Relaxed point defects in ZrHf3C4 (Pm-3m)

Each is one defect in a periodic cell, named by the atoms that it adds and removes. Nearby atoms may have rearranged, and its site needn't be the most stable one. Unless it was free, the lattice is the bulk crystal's, which may come from another functional.

Cu in place of one Hf atom (C32CuHf23Zr8), relaxed in r2SCAN:
64
Lattice="9.3167 0 0 0 9.3167 0 0 0 9.3167" pbc="T T T"
Zr 0 0.016 0.016
C 2.321 0.009 0.009
Zr 4.658 0.002 0.002
C 6.996 0.009 0.009
Hf 2.314 2.329 0.015
C 4.658 2.329 0.001
Hf 7.003 2.329 0.015
Zr 0 4.642 0.016
C 2.321 4.65 0.009
C 6.996 4.65 0.009
Zr 4.658 4.657 0.002
C 0 6.988 -0.001
Hf 2.327 6.988 0.002
C 4.658 6.988 0.002
Hf 6.99 6.988 0.002
Hf 2.314 0.015 2.329
C 4.658 0.001 2.329
Hf 7.003 0.015 2.329
Cu 0 2.329 2.329
C 2.373 2.329 2.329
Hf 4.658 2.329 2.329
C 6.943 2.329 2.329
Hf 2.314 4.643 2.329
Hf 7.003 4.643 2.329
C 0 4.711 2.329
C 4.658 4.658 2.329
Hf 0 6.988 2.329
C 2.33 6.988 2.329
Hf 4.658 6.988 2.329
C 6.986 6.988 2.329
C 0 9.264 2.329
Zr 0 0.016 4.642
C 2.321 0.009 4.65
C 6.996 0.009 4.65
Hf 2.314 2.329 4.643
Hf 7.003 2.329 4.643
Zr 0 4.642 4.642
C 2.321 4.65 4.65
C 6.996 4.65 4.65
Zr 4.658 0.002 4.657
C 0 2.329 4.711
C 4.658 2.329 4.658
Zr 4.658 4.657 4.657
C 0 6.988 4.659
Hf 2.327 6.988 4.656
C 4.658 6.988 4.656
Hf 6.99 6.988 4.656
C 0 -0.001 6.988
Hf 2.327 0.002 6.988
C 4.658 0.002 6.988
Hf 6.99 0.002 6.988
Hf 0 2.329 6.988
C 2.33 2.329 6.988
Hf 4.658 2.329 6.988
C 6.986 2.329 6.988
C 0 4.659 6.988
Hf 2.327 4.656 6.988
C 4.658 4.656 6.988
Hf 6.99 4.656 6.988
Hf 0 6.988 6.988
C 2.328 6.988 6.988
Hf 4.658 6.988 6.988
C 6.989 6.988 6.988
C 0 2.329 9.264

Cu in place of one Zr atom (C32CuHf24Zr7), relaxed in r2SCAN:
64
Lattice="9.3167 0 0 0 9.3167 0 0 0 9.3167" pbc="T T T"
Cu 0.004 0.002 0.001
C 2.358 0.002 0.001
Zr 4.663 0.002 0.001
C 6.966 0.002 0.001
Hf 2.315 2.314 0.001
C 4.662 2.33 0.001
Hf 7.009 2.313 0.001
C 0.004 2.357 0.001
Zr 0.004 4.661 0.001
C 2.332 4.661 0.001
Zr 4.662 4.66 0.001
C 6.993 4.66 0.001
C 0.004 6.964 0.001
Hf 2.315 7.008 0.001
C 4.662 6.991 0.001
Hf 7.009 7.008 0.001
Hf 2.315 0.002 2.313
C 4.662 0.002 2.329
Hf 7.009 0.002 2.313
Hf 0.004 2.314 2.313
C 2.324 2.323 2.322
Hf 4.662 2.328 2.328
C 7 2.323 2.322
C 0.004 4.661 2.329
Hf 2.33 4.661 2.328
C 4.662 4.661 2.328
Hf 6.994 4.661 2.328
Hf 0.004 7.008 2.313
C 2.324 6.999 2.322
Hf 4.662 6.993 2.328
C 7 6.998 2.322
C 0.004 0.002 2.356
Zr 0.004 0.002 4.66
C 2.332 0.002 4.66
Zr 4.662 0.002 4.66
C 6.993 0.002 4.66
C 0.004 2.33 4.66
Hf 2.33 2.328 4.66
C 4.662 2.329 4.66
Hf 6.994 2.328 4.66
Zr 0.004 4.66 4.66
C 2.331 4.661 4.66
Zr 4.662 4.66 4.66
C 6.994 4.66 4.66
C 0.004 6.991 4.66
Hf 2.33 6.993 4.66
C 4.662 6.992 4.66
Hf 6.994 6.993 4.66
C 0.004 0.002 6.963
Hf 2.315 0.002 7.007
C 4.662 0.002 6.991
Hf 7.009 0.002 7.007
Hf 0.004 2.314 7.007
C 2.324 2.323 6.998
Hf 4.662 2.328 6.992
C 7 2.323 6.998
C 0.004 4.66 6.991
Hf 2.33 4.66 6.992
C 4.662 4.661 6.991
Hf 6.994 4.66 6.992
Hf 0.004 7.008 7.007
C 2.324 6.999 6.998
Hf 4.662 6.993 6.992
C 7 6.998 6.998

Cu in place of one C atom (C31CuHf24Zr8), relaxed in r2SCAN:
64
Lattice="9.3167 0 0 0 9.3167 0 0 0 9.3167" pbc="T T T"
Zr 0.004 0.002 0.001
Zr 4.663 0.002 0.001
Zr 0.004 4.661 0.001
Zr 4.662 4.661 0.001
C 0.001 -0.001 2.331
Cu 2.334 2.332 2.331
Hf 4.828 2.331 2.331
C 6.992 2.331 2.331
Hf 9.155 2.331 2.331
C 0.001 4.664 2.331
C 4.665 4.664 2.331
Hf 6.992 4.694 2.331
Hf 2.333 4.826 2.33
C 2.333 6.99 2.331
Hf 4.696 6.99 2.331
C 6.992 6.99 2.331
Hf 9.287 6.99 2.331
Hf 2.333 9.153 2.331
C 4.665 9.316 2.331
Hf 6.991 9.285 2.331
Zr 0.004 0.002 4.66
C 2.333 -0.001 4.663
Zr 4.663 0.002 4.66
C 0.001 2.331 4.663
C 4.665 2.331 4.663
Hf 6.992 2.331 4.693
Zr 0.004 4.661 4.66
C 2.333 4.664 4.663
Zr 4.662 4.66 4.66
C 6.991 4.664 4.664
C 0 6.99 4.664
Hf 2.333 6.99 4.693
C 4.666 6.99 4.664
Hf 6.991 6.99 4.67
C 6.991 9.315 4.664
Hf 2.333 2.331 4.825
C 2.333 2.331 6.989
Hf 4.696 2.331 6.989
C 6.992 2.331 6.989
Hf 9.287 2.331 6.989
C 0 4.664 6.989
Hf 2.333 4.694 6.989
C 4.666 4.664 6.989
Hf 6.991 4.671 6.989
C 2.333 6.99 6.989
Hf 4.672 6.99 6.989
C 6.991 6.99 6.989
Hf 9.311 6.99 6.989
C 0 9.315 6.989
Hf 2.333 9.285 6.989
C 4.666 9.315 6.989
Hf 6.991 9.309 6.989
Hf 2.333 2.331 9.153
C 2.333 -0.001 9.315
C 0.001 2.331 9.315
C 4.665 2.331 9.315
Hf 6.991 2.331 9.285
C 2.333 4.664 9.315
C 6.991 4.664 9.314
C 0 6.99 9.314
Hf 2.333 6.99 9.285
C 4.666 6.99 9.314
Hf 6.991 6.99 9.308
C 6.991 9.315 9.314
